Relaxed structures from a DFT study of S at the coincidence interface of Cu(111) with bcc Ta(110)

They can include metastable forms and reference structures, such as a clean host or a free molecule. Learned potentials proposed many of the starting structures, and made any amorphous part.

A periodic cell (Cu97STa40), relaxed in r2SCAN with the first 24 atoms held:
138
Lattice="7.5846 4.379 0 -2.5282 8.7579 0 0.9129 1.7468 23.9855" pbc="T T T"
Ta 0.338 3.872 20.048
Ta 3.619 4.77 20.002
Ta 6.896 5.652 20.015
Ta 4.634 7.392 20.05
Ta -0.975 8.268 20.037
Ta 0.043 10.903 19.997
Ta 3.338 11.817 20.033
Ta 1.357 6.507 20.109
Ta 2.33 9.189 20.098
Ta 5.619 10.016 20.083
Cu 1.108 2.26 22.237
Cu 2.27 4.449 22.222
Cu 5.094 4.63 22.236
Cu 1.385 11.192 22.22
Cu 3.554 6.615 22.31
Cu 6.22 6.824 22.319
Cu 0.084 9.008 22.298
Cu 5.026 13.202 22.303
Cu 4.904 8.844 22.408
Cu 3.815 10.988 22.425
Cu 6.289 11.154 22.401
Cu 7.389 9.021 22.455
Cu 1.112 6.769 22.619
Cu 2.482 8.844 22.604
Cu 2.849 2.106 0.328
Cu 0.289 2.058 0.408
Cu 4.102 4.263 0.399
Cu 6.63 4.252 0.389
Cu -0.928 8.687 0.364
Cu 2.847 10.828 0.411
Cu 5.395 10.855 0.446
Cu 1.56 4.226 0.498
Cu 5.349 6.433 0.505
Cu 4.116 8.615 0.51
Cu 1.575 8.663 0.503
Cu -0.991 4.253 0.595
Cu 2.844 6.4 0.553
Cu 0.286 6.472 0.603
Cu 1.634 1.374 2.451
Cu 2.891 3.546 2.489
Cu 5.418 3.55 2.473
Cu 6.679 5.73 2.5
Cu 1.614 10.132 2.5
Cu 4.132 10.112 2.514
Cu 5.419 12.318 2.473
Cu 0.339 3.528 2.55
Cu -0.952 5.729 2.602
Cu 1.589 5.715 2.586
Cu 4.136 5.717 2.557
Cu 0.332 7.944 2.559
Cu 2.852 7.912 2.565
Cu 5.371 7.901 2.595
Cu 0.404 0.646 4.53
Cu 1.657 2.833 4.55
Cu 4.188 2.837 4.549
Cu 4.184 11.583 4.545
Cu 0.35 5.001 4.63
Cu 2.898 5.012 4.599
Cu 5.448 5.018 4.561
Cu -0.897 7.204 4.611
Cu 1.617 7.193 4.635
Cu 4.14 7.19 4.638
Cu 6.689 7.199 4.601
Cu 0.386 9.403 4.578
Cu 2.897 9.383 4.595
Cu 5.399 9.376 4.644
Cu 0.429 2.118 6.594
Cu 2.945 2.12 6.599
Cu 1.661 4.303 6.642
Cu 4.207 4.312 6.614
Cu 6.758 4.298 6.573
Cu -0.854 8.671 6.642
Cu 2.953 10.851 6.603
Cu 0.383 6.467 6.705
Cu 2.911 6.473 6.707
Cu 5.453 6.486 6.655
Cu 4.17 8.645 6.728
Cu 1.663 8.656 6.681
Cu 6.702 8.665 6.7
Cu 5.46 10.848 6.67
Cu 2.951 3.612 8.643
Cu 6.8 5.773 8.599
Cu 1.708 10.164 8.641
Cu 3.002 12.325 8.579
Cu 0.451 3.574 8.693
Cu 4.234 5.789 8.744
Cu 0.411 7.948 8.749
Cu 4.226 10.102 8.741
Cu -0.825 10.158 8.659
Cu 5.472 12.302 8.704
Cu 1.694 5.746 8.786
Cu -0.834 5.761 8.805
Cu 2.943 7.93 8.838
Cu 5.492 7.957 8.808
Cu 4.267 3.021 10.56
Cu 5.669 4.997 10.603
Cu -2.047 9.376 10.734
Cu 0.397 9.572 10.705
Cu 1.819 2.903 10.793
Cu 6.908 7.126 10.751
Cu 4.136 11.495 10.785
Cu 0.467 4.899 10.861
Cu 3.128 5.131 10.925
Cu 1.52 7.016 10.909
Cu -0.895 7.301 10.881
Cu 5.604 9.46 10.947
Cu 4.446 7.231 10.991
S 2.402 8.995 11.562
Ta 0.915 1.724 13.092
Ta 1.921 4.328 13.143
Ta 5.143 5.166 13.084
Ta 1.601 11.277 13.061
Ta 4.997 12.235 13.121
Ta -0.375 6.021 13.171
Ta 2.953 6.93 13.205
Ta 6.179 7.809 13.159
Ta 0.577 8.61 13.216
Ta 4.029 9.608 13.189
Ta 0.288 3.879 15.437
Ta 3.581 4.741 15.409
Ta 6.854 5.636 15.39
Ta 0.039 10.878 15.404
Ta 3.32 11.765 15.399
Ta 1.302 6.5 15.472
Ta 4.585 7.375 15.475
Ta -0.994 8.254 15.469
Ta 2.318 9.135 15.492
Ta 5.597 10.009 15.49
Ta 0.943 1.702 17.718
Ta 1.952 4.33 17.736
Ta 5.232 5.202 17.722
Ta 1.691 11.331 17.722
Ta 4.981 12.213 17.744
Ta -0.325 6.067 17.799
Ta 2.955 6.964 17.789
Ta 6.242 7.822 17.764
Ta 0.681 8.701 17.779
Ta 3.968 9.593 17.794

A periodic cell (Cu97STa40), relaxed in r2SCAN with the first 24 atoms held:
138
Lattice="7.5846 4.379 0 -2.5282 8.7579 0 0.9129 1.7468 23.9855" pbc="T T T"
Ta 0.338 3.872 20.048
Ta 3.619 4.77 20.002
Ta 6.896 5.652 20.015
Ta 4.634 7.392 20.05
Ta -0.975 8.268 20.037
Ta 0.043 10.903 19.997
Ta 3.338 11.817 20.033
Ta 1.357 6.507 20.109
Ta 2.33 9.189 20.098
Ta 5.619 10.016 20.083
Cu 1.108 2.26 22.237
Cu 2.27 4.449 22.222
Cu 5.094 4.63 22.236
Cu 1.385 11.192 22.22
Cu 3.554 6.615 22.31
Cu 6.22 6.824 22.319
Cu 0.084 9.008 22.298
Cu 5.026 13.202 22.303
Cu 4.904 8.844 22.408
Cu 3.815 10.988 22.425
Cu 6.289 11.154 22.401
Cu 7.389 9.021 22.455
Cu 1.112 6.769 22.619
Cu 2.482 8.844 22.604
Cu 2.791 2.081 0.337
Cu 0.234 2.036 0.41
Cu 4.048 4.24 0.398
Cu 6.571 4.232 0.39
Cu -0.99 8.664 0.376
Cu 2.79 10.808 0.412
Cu 1.506 4.2 0.497
Cu 5.296 6.414 0.502
Cu 1.516 8.644 0.497
Cu 4.06 8.595 0.51
Cu 5.333 10.835 0.452
Cu -1.045 4.237 0.586
Cu 2.789 6.373 0.55
Cu 0.23 6.457 0.592
Cu 1.521 1.332 2.465
Cu 0.237 3.49 2.549
Cu 2.785 3.505 2.492
Cu 5.309 3.509 2.478
Cu 6.575 5.69 2.506
Cu 1.504 10.086 2.5
Cu 4.022 10.074 2.518
Cu 5.305 12.279 2.486
Cu -1.058 5.698 2.59
Cu 1.484 5.677 2.576
Cu 4.034 5.676 2.55
Cu 0.221 7.906 2.559
Cu 2.747 7.872 2.554
Cu 5.271 7.866 2.583
Cu 4.027 2.767 4.549
Cu 0.243 0.583 4.554
Cu 1.503 2.771 4.563
Cu 0.196 4.952 4.616
Cu 2.743 4.955 4.587
Cu 5.294 4.959 4.562
Cu -1.063 7.149 4.619
Cu 1.46 7.138 4.618
Cu 3.989 7.138 4.62
Cu 6.54 7.146 4.593
Cu 0.22 9.345 4.585
Cu 2.74 9.32 4.59
Cu 5.246 9.327 4.631
Cu 4.019 11.522 4.559
Cu 0.219 2.037 6.606
Cu 2.742 2.031 6.633
Cu 1.45 4.23 6.632
Cu 4.004 4.216 6.582
Cu 6.545 4.209 6.598
Cu 5.26 6.417 6.63
Cu 2.738 10.756 6.614
Cu 0.179 6.403 6.694
Cu 2.701 6.406 6.672
Cu -1.062 8.593 6.673
Cu 1.452 8.582 6.666
Cu 3.968 8.581 6.719
Cu 6.502 8.601 6.675
Cu 5.237 10.773 6.695
Cu 2.7 3.533 8.627
Cu 3.988 5.684 8.627
Cu 6.521 5.66 8.617
Cu 2.72 12.185 8.583
Cu 1.431 1.314 8.685
Cu 0.183 3.495 8.687
Cu 1.452 10.016 8.697
Cu 5.217 12.221 8.742
Cu -1.063 5.678 8.77
Cu 1.452 5.682 8.78
Cu 2.687 7.835 8.811
Cu 0.182 7.861 8.768
Cu 5.24 7.865 8.754
Cu 3.956 10.017 8.818
Cu 5.253 4.798 10.534
Cu 3.869 2.793 10.599
Cu 1.484 2.817 10.748
Cu 6.63 6.99 10.713
Cu 2.845 5.073 10.789
Cu 0.055 9.403 10.766
Cu 5.162 13.646 10.81
Cu 0.248 4.863 10.878
Cu 1.321 7.077 10.949
Cu -1.125 7.233 10.857
Cu 5.389 9.496 10.889
Cu 3.818 11.424 10.93
Cu 2.508 9.295 10.963
S 4.589 7.49 11.569
Ta 0.978 1.697 13.099
Ta 1.955 4.324 13.12
Ta 5.355 5.254 13.056
Ta 1.801 11.367 13.086
Ta -0.256 6.152 13.17
Ta 2.929 6.942 13.187
Ta 6.37 7.94 13.223
Ta 0.777 8.736 13.16
Ta 3.994 9.61 13.197
Ta 5.033 12.216 13.152
Ta 3.637 4.778 15.389
Ta 6.917 5.668 15.406
Ta -0.919 8.289 15.442
Ta 0.099 10.909 15.389
Ta 3.375 11.801 15.418
Ta 0.364 3.917 15.467
Ta 1.356 6.54 15.493
Ta 4.636 7.411 15.484
Ta 2.37 9.17 15.483
Ta 5.649 10.047 15.468
Ta 0.966 1.709 17.719
Ta 1.98 4.345 17.732
Ta 5.255 5.218 17.719
Ta 1.712 11.348 17.726
Ta -0.299 6.089 17.799
Ta 2.98 6.975 17.785
Ta 6.273 7.841 17.768
Ta 0.714 8.719 17.774
Ta 3.991 9.606 17.798
Ta 5.009 12.226 17.75

A periodic cell (Cu97STa40), relaxed in r2SCAN with the first 24 atoms held:
138
Lattice="7.5846 4.379 0 -2.5282 8.7579 0 0.9129 1.7468 23.9855" pbc="T T T"
Ta 0.338 3.872 20.048
Ta 3.619 4.77 20.002
Ta 6.896 5.652 20.015
Ta 4.634 7.392 20.05
Ta -0.975 8.268 20.037
Ta 0.043 10.903 19.997
Ta 3.338 11.817 20.033
Ta 1.357 6.507 20.109
Ta 2.33 9.189 20.098
Ta 5.619 10.016 20.083
Cu 1.108 2.26 22.237
Cu 2.27 4.449 22.222
Cu 5.094 4.63 22.236
Cu 1.385 11.192 22.22
Cu 3.554 6.615 22.31
Cu 6.22 6.824 22.319
Cu 0.084 9.008 22.298
Cu 5.026 13.202 22.303
Cu 4.904 8.844 22.408
Cu 3.815 10.988 22.425
Cu 6.289 11.154 22.401
Cu 7.389 9.021 22.455
Cu 1.112 6.769 22.619
Cu 2.482 8.844 22.604
Cu 2.833 2.127 0.327
Cu 0.275 2.082 0.41
Cu 4.088 4.286 0.395
Cu 6.614 4.274 0.388
Cu -0.944 8.709 0.365
Cu 2.832 10.85 0.412
Cu 5.376 10.877 0.447
Cu 1.547 4.248 0.499
Cu 5.334 6.457 0.504
Cu 4.101 8.641 0.512
Cu 1.557 8.684 0.501
Cu -1.007 4.276 0.592
Cu 2.829 6.424 0.555
Cu 0.268 6.496 0.597
Cu 1.604 1.413 2.452
Cu 0.314 3.572 2.549
Cu 2.867 3.587 2.487
Cu 5.39 3.591 2.475
Cu 6.652 5.771 2.499
Cu 1.583 10.171 2.495
Cu 4.099 10.155 2.521
Cu 5.387 12.357 2.477
Cu -0.985 5.773 2.596
Cu 1.56 5.758 2.579
Cu 4.111 5.76 2.552
Cu 5.344 7.947 2.592
Cu 0.297 7.981 2.562
Cu 2.821 7.956 2.563
Cu 0.363 0.702 4.534
Cu 1.622 2.891 4.545
Cu 4.148 2.89 4.551
Cu 0.307 5.067 4.621
Cu 2.859 5.074 4.582
Cu 5.409 5.08 4.559
Cu -0.951 7.259 4.626
Cu 1.57 7.251 4.628
Cu 4.099 7.257 4.625
Cu 6.652 7.261 4.59
Cu 2.849 9.444 4.602
Cu 5.356 9.441 4.644
Cu 0.342 9.46 4.575
Cu 4.137 11.639 4.56
Cu 0.384 2.197 6.58
Cu 2.896 2.183 6.613
Cu 1.611 4.385 6.616
Cu 4.15 4.386 6.586
Cu 6.706 4.371 6.578
Cu 5.403 6.574 6.637
Cu -0.9 8.748 6.647
Cu 2.889 10.92 6.635
Cu 0.324 6.551 6.711
Cu 2.856 6.557 6.681
Cu 1.604 8.729 6.683
Cu 4.116 8.732 6.723
Cu 6.648 8.748 6.687
Cu 5.385 10.918 6.709
Cu 2.884 3.701 8.617
Cu 5.452 3.684 8.57
Cu 6.745 5.867 8.575
Cu 1.631 1.483 8.675
Cu 0.391 3.683 8.658
Cu 4.152 5.878 8.678
Cu 1.626 10.224 8.694
Cu 5.424 12.401 8.708
Cu -0.912 5.868 8.817
Cu 1.63 5.852 8.755
Cu 2.888 8.013 8.822
Cu 0.359 8.05 8.781
Cu 5.431 8.06 8.795
Cu 4.14 10.209 8.818
Cu 5.531 5.235 10.528
Cu 4.12 3.132 10.567
Cu 6.868 7.246 10.704
Cu 5.416 13.83 10.731
Cu 1.718 2.995 10.754
Cu 0.428 5.055 10.824
Cu 0.304 9.641 10.802
Cu 3.029 5.252 10.861
Cu 1.566 7.223 10.901
Cu -0.862 7.406 10.904
Cu 2.71 9.322 10.923
Cu 4.339 7.401 10.989
Cu 5.547 9.562 10.986
S 3.513 11.388 11.536
Ta 0.966 1.678 13.086
Ta 1.933 4.298 13.114
Ta 5.142 5.126 13.052
Ta 6.206 7.757 13.134
Ta -0.36 5.999 13.181
Ta 2.951 6.896 13.179
Ta 0.665 8.58 13.16
Ta 4.017 9.482 13.241
Ta 1.609 11.185 13.155
Ta 5.067 12.186 13.157
Ta 0.302 3.847 15.425
Ta 3.596 4.707 15.408
Ta 6.876 5.6 15.378
Ta 0.04 10.845 15.432
Ta 1.317 6.467 15.472
Ta 4.605 7.331 15.454
Ta -0.958 8.222 15.468
Ta 2.328 9.092 15.475
Ta 5.619 9.97 15.498
Ta 3.344 11.729 15.451
Ta 0.945 1.686 17.716
Ta 1.96 4.318 17.732
Ta 5.239 5.19 17.715
Ta 1.694 11.317 17.733
Ta -0.319 6.051 17.799
Ta 2.961 6.947 17.783
Ta 6.254 7.81 17.764
Ta 0.692 8.683 17.779
Ta 3.977 9.574 17.803
Ta 4.992 12.199 17.754

A periodic cell (Cu97STa40), relaxed in r2SCAN with the first 24 atoms held:
138
Lattice="7.5846 4.379 0 -2.5282 8.7579 0 0.9129 1.7468 23.9855" pbc="T T T"
Ta 0.338 3.872 20.048
Ta 3.619 4.77 20.002
Ta 6.896 5.652 20.015
Ta 4.634 7.392 20.05
Ta -0.975 8.268 20.037
Ta 0.043 10.903 19.997
Ta 3.338 11.817 20.033
Ta 1.357 6.507 20.109
Ta 2.33 9.189 20.098
Ta 5.619 10.016 20.083
Cu 1.108 2.26 22.237
Cu 2.27 4.449 22.222
Cu 5.094 4.63 22.236
Cu 1.385 11.192 22.22
Cu 3.554 6.615 22.31
Cu 6.22 6.824 22.319
Cu 0.084 9.008 22.298
Cu 5.026 13.202 22.303
Cu 4.904 8.844 22.408
Cu 3.815 10.988 22.425
Cu 6.289 11.154 22.401
Cu 7.389 9.021 22.455
Cu 1.112 6.769 22.619
Cu 2.482 8.844 22.604
Cu 2.841 2.091 0.333
Cu 0.283 2.043 0.409
Cu 4.096 4.248 0.398
Cu 6.623 4.236 0.388
Cu -0.935 8.672 0.367
Cu 2.841 10.813 0.414
Cu 5.388 10.839 0.447
Cu 1.554 4.21 0.496
Cu 5.343 6.418 0.504
Cu 1.567 8.648 0.504
Cu 4.11 8.599 0.509
Cu -0.997 4.238 0.594
Cu 2.836 6.382 0.551
Cu 0.281 6.459 0.602
Cu 1.62 1.345 2.455
Cu 2.877 3.518 2.492
Cu 5.404 3.523 2.473
Cu 6.666 5.701 2.498
Cu 1.6 10.101 2.499
Cu 4.119 10.084 2.513
Cu 5.407 12.29 2.475
Cu 0.328 3.501 2.551
Cu -0.962 5.704 2.598
Cu 1.577 5.686 2.586
Cu 4.123 5.686 2.555
Cu 0.319 7.915 2.566
Cu 2.84 7.881 2.562
Cu 5.359 7.872 2.594
Cu 0.384 0.607 4.532
Cu 4.169 2.793 4.546
Cu 4.163 11.541 4.542
Cu 1.64 2.792 4.556
Cu 0.331 4.964 4.633
Cu 2.878 4.97 4.601
Cu 5.43 4.976 4.562
Cu 1.6 7.147 4.635
Cu 4.12 7.145 4.638
Cu -0.918 7.163 4.622
Cu 6.671 7.156 4.596
Cu 2.88 9.339 4.587
Cu 5.386 9.338 4.632
Cu 0.367 9.364 4.582
Cu 0.402 2.07 6.598
Cu 2.927 2.069 6.618
Cu 1.634 4.249 6.647
Cu 6.738 4.241 6.573
Cu 4.186 4.254 6.606
Cu -0.88 8.627 6.641
Cu 2.924 10.789 6.598
Cu 0.357 6.419 6.717
Cu 2.885 6.413 6.72
Cu 5.434 6.432 6.655
Cu 1.646 8.598 6.664
Cu 4.16 8.595 6.705
Cu 6.676 8.61 6.692
Cu 5.418 10.79 6.68
Cu 6.771 5.692 8.603
Cu 2.98 12.253 8.559
Cu 0.413 3.512 8.707
Cu 2.93 3.57 8.653
Cu 4.211 5.724 8.735
Cu 0.398 7.915 8.733
Cu -0.866 10.112 8.663
Cu 1.676 10.051 8.651
Cu 5.461 12.232 8.713
Cu -0.884 5.697 8.783
Cu 1.651 5.696 8.809
Cu 2.94 7.857 8.806
Cu 5.482 7.884 8.807
Cu 4.165 10.021 8.774
Cu 1.736 11.594 10.529
Cu 5.608 4.897 10.593
Cu 0.353 9.542 10.714
Cu 5.507 13.654 10.748
Cu 1.808 2.889 10.8
Cu 6.884 6.968 10.775
Cu -0.86 7.256 10.85
Cu 4.116 11.451 10.809
Cu 0.273 4.736 10.867
Cu 3.185 5.03 10.93
Cu 2.769 9.262 10.899
Cu 5.457 9.431 10.945
Cu 4.438 7.216 10.978
S 1.31 6.582 11.566
Ta 1.621 11.309 13.043
Ta 0.941 1.729 13.085
Ta 5.181 5.224 13.089
Ta 6.195 7.841 13.148
Ta 0.662 8.685 13.121
Ta 4.981 12.246 13.122
Ta 1.901 4.346 13.151
Ta 3 6.996 13.222
Ta 3.964 9.62 13.185
Ta -0.43 6.049 13.267
Ta 0.291 3.895 15.438
Ta 3.581 4.764 15.422
Ta 6.872 5.655 15.391
Ta -0.97 8.281 15.434
Ta 0.043 10.901 15.379
Ta 3.314 11.793 15.398
Ta 1.312 6.53 15.514
Ta 4.592 7.4 15.483
Ta 2.311 9.166 15.456
Ta 5.574 10.033 15.503
Ta 0.944 1.706 17.714
Ta 1.952 4.339 17.741
Ta 5.234 5.208 17.72
Ta 1.691 11.343 17.717
Ta 4.986 12.227 17.744
Ta -0.329 6.082 17.809
Ta 2.959 6.975 17.793
Ta 6.247 7.832 17.765
Ta 0.688 8.713 17.771
Ta 3.962 9.603 17.789

A periodic cell (Cu97STa40), relaxed in r2SCAN with the first 24 atoms held:
138
Lattice="7.5846 4.379 0 -2.5282 8.7579 0 0.9129 1.7468 23.9855" pbc="T T T"
Ta 0.338 3.872 20.048
Ta 3.619 4.77 20.002
Ta 6.896 5.652 20.015
Ta 4.634 7.392 20.05
Ta -0.975 8.268 20.037
Ta 0.043 10.903 19.997
Ta 3.338 11.817 20.033
Ta 1.357 6.507 20.109
Ta 2.33 9.189 20.098
Ta 5.619 10.016 20.083
Cu 1.108 2.26 22.237
Cu 2.27 4.449 22.222
Cu 5.094 4.63 22.236
Cu 1.385 11.192 22.22
Cu 3.554 6.615 22.31
Cu 6.22 6.824 22.319
Cu 0.084 9.008 22.298
Cu 5.026 13.202 22.303
Cu 4.904 8.844 22.408
Cu 3.815 10.988 22.425
Cu 6.289 11.154 22.401
Cu 7.389 9.021 22.455
Cu 1.112 6.769 22.619
Cu 2.482 8.844 22.604
Cu 2.803 2.092 0.335
Cu 0.245 2.048 0.411
Cu 6.585 4.242 0.391
Cu 4.059 4.251 0.399
Cu -0.976 8.676 0.37
Cu 2.801 10.817 0.41
Cu 1.518 4.212 0.498
Cu 5.307 6.423 0.501
Cu 4.071 8.604 0.51
Cu 1.528 8.654 0.5
Cu 5.346 10.845 0.451
Cu -1.033 4.246 0.588
Cu 2.8 6.386 0.552
Cu 0.241 6.467 0.595
Cu 1.544 1.351 2.462
Cu 2.807 3.524 2.493
Cu 5.332 3.525 2.477
Cu 4.055 5.697 2.55
Cu 6.596 5.709 2.503
Cu 1.526 10.109 2.502
Cu 4.045 10.092 2.515
Cu 5.33 12.297 2.484
Cu 0.26 3.51 2.552
Cu -1.036 5.714 2.592
Cu 1.506 5.696 2.58
Cu 0.242 7.924 2.56
Cu 2.766 7.893 2.558
Cu 5.291 7.884 2.585
Cu 0.275 0.612 4.548
Cu 1.537 2.798 4.562
Cu 4.059 2.8 4.554
Cu 0.229 4.98 4.622
Cu 2.778 4.981 4.59
Cu 5.325 4.982 4.555
Cu -1.029 7.174 4.622
Cu 1.49 7.165 4.625
Cu 4.016 7.164 4.62
Cu 6.571 7.174 4.591
Cu 0.254 9.371 4.585
Cu 2.77 9.351 4.593
Cu 5.277 9.354 4.633
Cu 4.055 11.547 4.556
Cu 0.263 2.078 6.601
Cu 2.789 2.065 6.632
Cu 6.589 4.246 6.588
Cu 1.498 4.265 6.63
Cu 4.049 4.261 6.604
Cu 5.297 6.443 6.611
Cu 2.776 10.799 6.61
Cu 0.222 6.441 6.704
Cu 2.737 6.439 6.686
Cu -1.019 8.632 6.665
Cu 1.501 8.616 6.682
Cu 4.008 8.609 6.712
Cu 6.542 8.636 6.677
Cu 5.278 10.809 6.698
Cu 2.756 3.577 8.626
Cu 6.581 5.704 8.589
Cu 2.79 12.234 8.596
Cu 1.479 1.363 8.682
Cu 0.23 3.544 8.687
Cu 4.029 5.751 8.659
Cu 5.312 7.893 8.732
Cu 1.505 10.067 8.701
Cu 5.274 12.26 8.743
Cu -1.043 5.724 8.775
Cu 1.48 5.713 8.791
Cu 0.251 7.915 8.767
Cu 3.993 10.043 8.776
Cu 2.77 7.878 8.861
Cu 5.307 4.925 10.53
Cu 3.947 2.864 10.591
Cu 6.658 7.002 10.703
Cu 1.527 2.901 10.75
Cu 2.907 5.095 10.826
Cu 0.098 9.543 10.781
Cu 5.2 13.665 10.8
Cu 0.248 4.886 10.867
Cu 4.216 7.268 10.912
Cu -0.925 7.393 10.857
Cu 3.82 11.471 10.886
Cu 1.478 7.082 10.966
Cu 2.514 9.293 10.974
S 5.65 9.925 11.57
Ta 5.309 5.239 13.042
Ta 0.951 1.697 13.089
Ta 1.962 4.319 13.125
Ta 6.279 7.859 13.124
Ta 1.761 11.325 13.089
Ta 5.037 12.214 13.142
Ta 2.988 6.934 13.191
Ta 0.756 8.708 13.152
Ta 3.946 9.559 13.223
Ta -0.221 6.126 13.271
Ta 0.335 3.892 15.431
Ta 3.637 4.755 15.392
Ta 6.907 5.65 15.38
Ta -0.93 8.279 15.44
Ta 0.079 10.895 15.389
Ta 3.371 11.786 15.429
Ta 1.372 6.52 15.505
Ta 4.637 7.386 15.453
Ta 2.357 9.153 15.493
Ta 5.635 10.024 15.512
Ta 0.961 1.707 17.714
Ta 1.974 4.332 17.733
Ta 5.252 5.209 17.715
Ta 1.71 11.344 17.722
Ta -0.298 6.076 17.81
Ta 2.981 6.966 17.781
Ta 6.265 7.832 17.762
Ta 0.704 8.712 17.776
Ta 3.985 9.598 17.802
Ta 5.006 12.22 17.754

A periodic cell (Cu97STa40), relaxed in r2SCAN with the first 24 atoms held:
138
Lattice="7.5846 4.379 0 -2.5282 8.7579 0 0.9129 1.7468 23.9855" pbc="T T T"
Ta 0.338 3.872 20.048
Ta 3.619 4.77 20.002
Ta 6.896 5.652 20.015
Ta 4.634 7.392 20.05
Ta -0.975 8.268 20.037
Ta 0.043 10.903 19.997
Ta 3.338 11.817 20.033
Ta 1.357 6.507 20.109
Ta 2.33 9.189 20.098
Ta 5.619 10.016 20.083
Cu 1.108 2.26 22.237
Cu 2.27 4.449 22.222
Cu 5.094 4.63 22.236
Cu 1.385 11.192 22.22
Cu 3.554 6.615 22.31
Cu 6.22 6.824 22.319
Cu 0.084 9.008 22.298
Cu 5.026 13.202 22.303
Cu 4.904 8.844 22.408
Cu 3.815 10.988 22.425
Cu 6.289 11.154 22.401
Cu 7.389 9.021 22.455
Cu 1.112 6.769 22.619
Cu 2.482 8.844 22.604
Cu 2.803 2.06 0.334
Cu 0.244 2.013 0.408
Cu 4.06 4.218 0.4
Cu 6.583 4.209 0.388
Cu -0.977 8.642 0.377
Cu 2.801 10.787 0.411
Cu 1.515 4.175 0.493
Cu 2.801 6.348 0.545
Cu 5.307 6.391 0.503
Cu 1.529 8.623 0.501
Cu 4.072 8.571 0.507
Cu 5.346 10.811 0.453
Cu -1.033 4.213 0.586
Cu 0.244 6.433 0.594
Cu 1.545 1.292 2.461
Cu 0.255 3.446 2.548
Cu 2.804 3.463 2.49
Cu 5.333 3.469 2.477
Cu 6.595 5.647 2.503
Cu 1.526 10.05 2.497
Cu 4.045 10.033 2.513
Cu 5.33 12.238 2.483
Cu 1.508 5.63 2.574
Cu 4.053 5.633 2.551
Cu -1.033 5.653 2.592
Cu 2.77 7.827 2.552
Cu 5.29 7.824 2.586
Cu 0.248 7.858 2.558
Cu 0.277 0.526 4.548
Cu 4.062 2.716 4.545
Cu 1.529 2.714 4.558
Cu 0.227 4.886 4.619
Cu 2.775 4.892 4.597
Cu 5.325 4.9 4.564
Cu -1.027 7.089 4.616
Cu 1.499 7.065 4.619
Cu 4.019 7.073 4.628
Cu 6.564 7.082 4.595
Cu 0.257 9.279 4.569
Cu 2.771 9.261 4.575
Cu 5.277 9.268 4.631
Cu 4.058 11.465 4.554
Cu 2.786 1.948 6.588
Cu 0.253 1.966 6.609
Cu 6.591 4.14 6.59
Cu 1.489 4.152 6.639
Cu 4.05 4.15 6.601
Cu 5.294 6.334 6.646
Cu 1.504 8.484 6.645
Cu 2.787 10.681 6.593
Cu 0.22 6.32 6.685
Cu 2.75 6.316 6.711
Cu -1.015 8.518 6.661
Cu 4.009 8.5 6.709
Cu 6.54 8.517 6.682
Cu 5.285 10.697 6.694
Cu 2.76 3.416 8.591
Cu 6.583 5.581 8.627
Cu 1.503 9.896 8.616
Cu 2.78 12.098 8.574
Cu 0.244 3.409 8.72
Cu 4.035 5.584 8.712
Cu -1.036 9.995 8.658
Cu 5.27 12.14 8.727
Cu -1.025 5.581 8.776
Cu 1.48 5.566 8.791
Cu 0.239 7.749 8.752
Cu 2.751 7.732 8.844
Cu 5.316 7.765 8.759
Cu 4.01 9.917 8.784
Cu 1.46 11.322 10.506
Cu 5.449 4.677 10.577
Cu 1.575 2.747 10.737
Cu 0.12 9.294 10.709
Cu 6.657 6.913 10.789
Cu -1.09 7.086 10.826
Cu 5.295 13.581 10.776
Cu 0.192 4.761 10.902
Cu 4.211 7.172 10.896
Cu 5.34 9.281 10.881
Cu 3.93 11.294 10.878
Cu 1.375 6.976 10.967
Cu 2.607 9.135 10.977
S 3.496 5.067 11.556
Ta 1.812 11.423 13.046
Ta 0.935 1.753 13.093
Ta 0.752 8.793 13.139
Ta 5.012 12.261 13.126
Ta 1.879 4.374 13.161
Ta 5.35 5.37 13.171
Ta -0.274 6.184 13.175
Ta 2.934 7.055 13.221
Ta 6.293 7.979 13.15
Ta 3.997 9.648 13.176
Ta 3.613 4.823 15.447
Ta 6.919 5.71 15.44
Ta -0.933 8.326 15.429
Ta 0.081 10.953 15.375
Ta 3.361 11.841 15.418
Ta 0.326 3.954 15.467
Ta 1.336 6.583 15.496
Ta 4.623 7.459 15.459
Ta 2.351 9.217 15.46
Ta 5.633 10.085 15.467
Ta 0.963 1.729 17.718
Ta 1.97 4.361 17.742
Ta 5.251 5.237 17.731
Ta 1.708 11.363 17.719
Ta 5.002 12.241 17.746
Ta -0.304 6.107 17.797
Ta 2.971 6.997 17.792
Ta 6.259 7.864 17.766
Ta 0.702 8.736 17.773
Ta 3.984 9.624 17.79
